Relaxed structures: P63/mmc InSe(0001) on Fd-3m Ge(111)

1 cell of InSe(0001) on 1 of Ge(111), with [1-210] along [10-1]; the film is strained by −0.6% and −0.6% in the plane and +0.5% along its normal. The learned potential PET-MAD placed the film on the substrate, for up to three pairs of terminations. DFT then relaxed up to 6 Å on each side of the interface, with the rest of the substrate held and the rest of the film rigid, and the same atoms of each slab alone.

The interface (14 Ge, 1 H, 6 In and 6 Se atoms), relaxed in r2SCAN+rVV10:
27
Lattice="4.0008 0 0 -2.0004 3.4648 0 0 0 60.48" pbc="T T F"
H 2.011 1.156 6.794
Ge 2.009 1.157 8.336
Ge 0.008 2.312 9.115
Ge 0.007 2.311 11.56
Ge 0.007 0.001 12.382
Ge 0 0 14.831
Ge 2 1.155 15.648
Ge 2 1.155 18.098
Ge 0 2.31 18.914
Ge 0 2.31 21.364
Ge 0 0 22.181
Ge -1.989 3.457 24.643
Ge 2.01 1.148 25.461
Ge 1.996 1.159 27.93
Ge -0.008 2.316 28.711
Se 3.966 0.027 31.247
In 1.967 1.181 32.559
In 1.975 1.177 35.353
Se 3.975 0.022 36.633
Se 1.974 1.175 39.777
In 3.974 0.02 41.059
In 3.975 0.018 43.849
Se 1.975 1.173 45.131
Se 3.973 0.021 48.271
In 1.973 1.176 49.553
In 1.969 1.184 52.349
Se 3.971 0.028 53.632

The strained slab of P63/mmc InSe(0001) alone (6 In and 6 Se atoms), relaxed in r2SCAN+rVV10:
12
Lattice="4.0008 0 0 -2.0004 3.4648 0 0 0 35.84" pbc="T T F"
Se -0.003 0.013 6.743
In 1.998 1.167 8.027
In 1.989 1.172 10.819
Se 3.99 0.017 12.098
Se 1.988 1.169 15.242
In 3.989 0.014 16.524
In 3.99 0.013 19.314
Se 1.989 1.167 20.596
Se 3.988 0.015 23.737
In 1.988 1.17 25.019
In 1.984 1.178 27.814
Se 3.986 0.022 29.097
